Relaxed point defects in Ag2CdGeSe4 (I-4)

Each is one defect in a periodic cell, named by the atoms that it adds and removes. Nearby atoms may have rearranged, and its site needn't be the most stable one. Unless it was free, the lattice is the bulk crystal's, which may come from another functional.

One Ge vacancy (Ag16Cd8Ge7Se32), relaxed in r2SCAN+rVV10:
63
Lattice="-12.0592 0 0 0 -12.0592 0 18.0888 18.0888 11.4505" pbc="T T T"
Ag -6.144 -11.969 0.029
Cd -2.809 -9.15 0.056
Cd -8.899 -9.065 0.059
Cd -2.859 -2.912 0.107
Cd -9.536 -2.653 0.51
Se -7.494 -7.255 1.382
Se 1.577 -4.864 1.395
Se -4.37 -4.639 1.443
Se -4.372 1.304 1.498
Se -1.451 -1.272 1.566
Se 1.635 1.438 1.583
Se -1.58 -7.443 1.656
Se -7.647 -1.335 1.703
Ag 0.148 -3.116 2.76
Ag -6.174 2.856 2.75
Ge 3.073 -6.069 2.855
Ge -3.074 -6.01 2.857
Ag -5.99 -3.185 2.927
Ge -2.969 -0.016 2.928
Ge 2.986 0.078 3.001
Ag -0.029 2.879 3.107
Se -1.795 -4.424 4.106
Se -4.584 4.665 4.073
Se -4.44 -1.397 4.195
Se 1.611 4.709 4.206
Se 4.234 -4.529 4.259
Se 1.53 -1.321 4.261
Se -1.883 1.514 4.412
Se 4.236 1.547 4.406
Cd -0.239 6.194 5.587
Cd 6.166 0.236 5.688
Cd 6 6.17 5.679
Cd -0.038 0.234 5.772
Ag 9.028 3.736 5.851
Ag 9.006 9.24 5.906
Ag 2.909 9.284 5.93
Ag 2.73 3.241 6.054
Se -0.896 4.237 7.05
Se 4.921 10.377 7.14
Se 1.383 7.622 7.231
Se 7.614 1.789 7.261
Se 4.719 4.444 7.286
Se 7.549 7.556 7.296
Se 10.765 10.507 7.358
Se 1.582 1.391 7.541
Ag 9.329 5.659 8.132
Ag 2.391 5.374 8.261
Ag 8.603 11.666 8.297
Ag 2.999 11.437 8.461
Ge 6.075 3.009 8.636
Ge 6.074 8.881 8.61
Ge 12.065 8.94 8.641
Se 12.135 14.147 9.292
Se 4.511 7.503 9.72
Se 10.558 7.523 9.807
Se 4.543 13.713 9.805
Se 7.521 4.482 9.868
Se 13.402 10.243 10.11
Se 7.308 10.285 10.081
Se 13.177 4.072 10.159
Ag 12.107 12.281 11.149
Ag 6.092 6.19 11.326
Ag 17.776 12.015 11.3
